Relaxed structures: F-43m BeTe(110) on Pm-3m KTaO3(110)

1 cell of BeTe(110) on 1 of KTaO3(110), with [1-10] along [001]; the film is strained by −0.2% and −0.2% in the plane and +0.3% along its normal. The learned potential PET-MAD placed the film on the substrate, for up to three pairs of terminations. DFT then relaxed up to 6 Å on each side of the interface, with the rest of the substrate held and the rest of the film rigid, and the same atoms of each slab alone.

The interface (10 Be, 7 K, 21 O, 7 Ta and 10 Te atoms), relaxed in r2SCAN+rVV10:
55
Lattice="3.982 0 0 0 5.6315 0 0 0 53.76" pbc="T T F"
O 1.993 3.974 7.218
K 3.981 5.551 7.984
O 0 2.581 8.573
Ta 1.983 2.902 8.653
O 1.992 1.135 9.768
O 1.988 4.091 10.055
Ta 1.99 0.048 11.341
K 3.981 2.818 11.395
O 0 5.622 11.379
O 1.991 1.408 12.756
O 1.991 4.224 12.756
K 0 0 14.164
O 0 2.816 14.164
Ta 1.991 2.816 14.164
O 1.991 1.408 15.572
O 1.991 4.224 15.572
O 0 0 16.98
Ta 1.991 0 16.98
K 0 2.816 16.98
O 1.991 1.408 18.387
O 1.991 4.224 18.387
K 0 0 19.795
O 0 2.816 19.795
Ta 1.991 2.816 19.795
O 1.992 4.202 21.209
O 1.991 1.41 21.262
Ta 1.988 0.008 22.61
K 0 2.799 22.56
O 0.001 5.592 22.607
O 1.992 4.092 23.962
O 1.993 1.13 24.203
O 0.002 2.664 25.249
Ta 1.992 2.813 25.292
K 0.002 5.448 25.764
O 1.993 3.806 26.866
Be 1.994 3.171 28.308
Te 0.003 1.698 28.448
Be 0.006 0.339 30.418
Te 1.997 4.561 30.378
Te 0.007 1.744 32.414
Be 1.998 3.157 32.37
Be 0.004 0.339 34.39
Te 1.996 4.557 34.389
Te 0.005 1.741 36.39
Be 1.996 3.155 36.391
Be 0.004 0.339 38.393
Te 1.996 4.557 38.392
Te 0.005 1.741 40.394
Be 1.996 3.155 40.395
Be 0.006 0.325 42.367
Te 1.998 4.546 42.394
Te 0.007 1.739 44.361
Be 1.998 3.159 44.444
Be 0.005 5.55 45.885
Te 1.997 4.44 46.529

The strained slab of F-43m BeTe(110) alone (10 Be and 10 Te atoms), relaxed in r2SCAN+rVV10:
20
Lattice="3.982 0 0 0 5.6315 0 0 0 32" pbc="T T F"
Te 0.009 1.655 6.862
Be 1.999 2.769 7.506
Be 0.005 0.375 8.948
Te 1.997 4.587 9.032
Te 0.005 1.758 10.998
Be 1.997 3.172 11.023
Be 0.002 0.365 12.998
Te 1.994 4.583 12.997
Te 0.003 1.767 14.999
Be 1.993 3.18 15
Be 0.002 0.365 17.002
Te 1.994 4.583 17
Te 0.003 1.767 19.002
Be 1.993 3.18 19.003
Be 0.004 0.351 20.976
Te 1.996 4.572 21.003
Te 0.005 1.765 22.97
Be 1.995 3.185 23.052
Be 0.003 5.576 24.494
Te 1.995 4.466 25.138
